Relaxed structures from a DFT study of a free-standing 1.42 nm thick (111) film of Al3Sc (Pm-3m); 6 atomic layers

They can include metastable forms, forms that only their symmetry keeps from distorting, and reference structures, such as a clean host or a free molecule. Many lattices were held, and may come from another functional.

A film (18 Al and 6 Sc atoms), relaxed in PBEsol:
24
Lattice="5.7793 0 0 2.8897 5.0051 0 0 0 26.8" pbc="T T F"
Al 1.423 0.821 7.373
Al 4.356 0.821 7.373
Al 2.89 3.362 7.373
Sc 5.779 3.337 7.556
Al 5.779 1.64 9.823
Al 4.31 4.185 9.823
Al 7.249 4.185 9.823
Sc 2.89 1.668 9.886
Sc 0 0 12.212
Al 2.89 0.002 12.222
Al 1.446 2.502 12.222
Al 4.333 2.502 12.222
Al 1.446 0.835 14.578
Al 4.333 0.835 14.578
Al 2.89 3.335 14.578
Sc 5.779 3.337 14.588
Sc 2.89 1.668 16.914
Al 5.779 1.697 16.977
Al 4.359 4.157 16.977
Al 7.199 4.157 16.977
Sc 0 0 19.244
Al 4.356 2.515 19.427
Al 7.202 2.515 19.427
Al 5.779 4.98 19.427

A film (18 Al and 6 Sc atoms), relaxed in r2SCAN:
24
Lattice="5.7793 0 0 2.8897 5.0051 0 0 0 26.8" pbc="T T F"
Al 1.42 0.82 7.368
Al 4.36 0.82 7.368
Al 2.89 3.366 7.368
Sc 5.779 3.337 7.529
Al 5.779 1.639 9.815
Al 4.309 4.185 9.815
Al 7.249 4.185 9.815
Sc 2.89 1.668 9.874
Sc 0 0 12.211
Al 4.336 2.503 12.217
Al 7.223 2.503 12.217
Al 5.779 5.003 12.217
Al 1.443 0.833 14.583
Al 4.336 0.833 14.583
Al 2.89 3.339 14.583
Sc 5.779 3.337 14.589
Sc 2.89 1.668 16.926
Al 5.779 1.697 16.985
Al 4.36 4.156 16.985
Al 7.199 4.156 16.985
Sc 0 0 19.271
Al 4.36 2.517 19.432
Al 7.199 2.517 19.432
Al 5.779 4.976 19.432
